Relaxed point defects in ScTeCsSe (P-3m1)

Each is one defect in a periodic cell, named by the atoms that it adds and removes. Nearby atoms may have rearranged, and its site needn't be the most stable one. Unless it was free, the lattice is the bulk crystal's, which may come from another functional.

Sc in place of one Cs atom (Cs13Sc15Se14Te14, charge +2), loosely relaxed in r2SCAN+rVV10:
56
Lattice="8.3156 7.2015 0 -2.0789 10.8022 0 0 0 17.0248" pbc="T T T"
Sc 4.15 7.208 0.048
Sc 6.12 10.846 0.008
Sc 4.247 14.471 0.001
Te 2.059 5.997 1.7
Te 6.232 6.004 1.701
Te 4.148 9.619 1.718
Te 6.232 13.213 1.709
Te -0.004 2.395 1.77
Te -0.006 9.596 1.771
Te 2.068 13.202 1.781
Sc -0.002 11.992 2.978
Cs 0.009 4.83 4.645
Cs 4.135 4.828 4.641
Cs 2.104 8.396 4.64
Cs 6.216 8.375 4.642
Cs 4.174 11.982 4.646
Cs 6.196 15.6 4.647
Se 0.032 2.378 7.063
Se 2.074 6.016 7.144
Se 6.218 5.997 7.148
Se 0 9.647 7.061
Se 4.166 9.594 7.146
Se 2.036 13.183 7.062
Se 6.233 13.205 7.143
Sc 2.077 3.578 8.494
Sc 0.002 7.222 8.531
Sc -2.053 10.813 8.495
Sc 2.063 10.82 8.495
Sc 6.256 10.794 8.532
Sc 4.141 14.395 8.529
Sc 4.152 7.201 8.554
Se 0.009 4.786 9.931
Se 4.153 4.782 9.944
Se 2.068 8.417 9.944
Se 6.255 8.407 9.939
Se 0.004 12.004 9.934
Se 4.144 12.008 9.93
Se 6.25 15.616 9.931
Cs 6.236 13.201 12.446
Cs 0.011 2.386 12.472
Cs 2.076 5.99 12.472
Cs 6.245 6 12.474
Cs 0.007 9.615 12.471
Cs 4.151 9.611 12.472
Cs 2.063 13.201 12.473
Te -0.023 4.744 15.396
Te 4.184 4.789 15.402
Te 2.047 8.394 15.394
Te 6.237 8.432 15.401
Te -0.005 12 15.412
Te 4.13 12.046 15.385
Te 6.291 15.603 15.387
Sc 2.101 3.655 16.994
Sc 0.015 7.085 17.019
Sc 8.254 7.187 16.988
Sc 2.12 10.76 16.986

Sc in place of one Cs atom (Cs13Sc15Se14Te14, charge +1, atomic moments summing to 0.6 μB), relaxed in r2SCAN+rVV10:
56
Lattice="8.3156 7.2015 0 -2.0789 10.8022 0 0 0 17.0248" pbc="T T T"
Sc 4.147 7.197 0.046
Te -0.106 2.435 1.694
Te 2.064 5.979 1.706
Te 6.244 6.019 1.696
Te -0.009 9.509 1.671
Te 4.127 9.618 1.704
Te 2.181 13.25 1.696
Te 6.24 13.215 1.7
Sc 0.005 12.009 2.746
Cs 0.015 4.779 4.633
Cs 4.124 4.79 4.631
Cs 6.249 8.381 4.636
Cs 2.053 8.453 4.622
Cs 4.133 11.998 4.641
Cs 6.252 15.658 4.627
Se 0.016 2.386 7.138
Se 2.052 13.193 7.138
Se 6.235 13.208 7.146
Se 2.071 6.021 7.151
Se 6.22 5.992 7.157
Se -0.003 9.623 7.155
Se 4.164 9.595 7.156
Sc 2.076 3.586 8.526
Sc -2.061 10.808 8.531
Sc 2.066 10.816 8.529
Sc 6.261 10.795 8.55
Sc 4.138 14.387 8.549
Sc -0.004 7.229 8.553
Sc 4.153 7.201 8.564
Se 0.007 4.799 9.965
Se 4.157 4.8 9.968
Se 2.083 8.404 9.973
Se 6.239 8.401 9.967
Se 0.003 12.007 9.963
Se 4.159 12.001 9.965
Se 6.232 15.606 9.97
Cs -0.005 2.381 12.495
Cs 2.078 5.988 12.51
Cs 6.236 6.001 12.512
Cs 0.02 9.609 12.49
Cs 4.152 9.611 12.505
Cs 2.066 13.219 12.497
Cs 6.241 13.197 12.485
Te -0.019 4.737 15.36
Te 4.177 4.798 15.388
Te 2.064 8.379 15.38
Te 6.215 8.421 15.385
Te -0.002 11.999 15.393
Te 4.125 12.052 15.353
Te 6.298 15.606 15.35
Sc 2.098 3.626 16.99
Sc 0.019 7.066 16.997
Sc 8.255 7.187 16.962
Sc 2.119 10.755 16.963
Sc 6.117 10.852 17.01
Sc 4.258 14.487 17.002
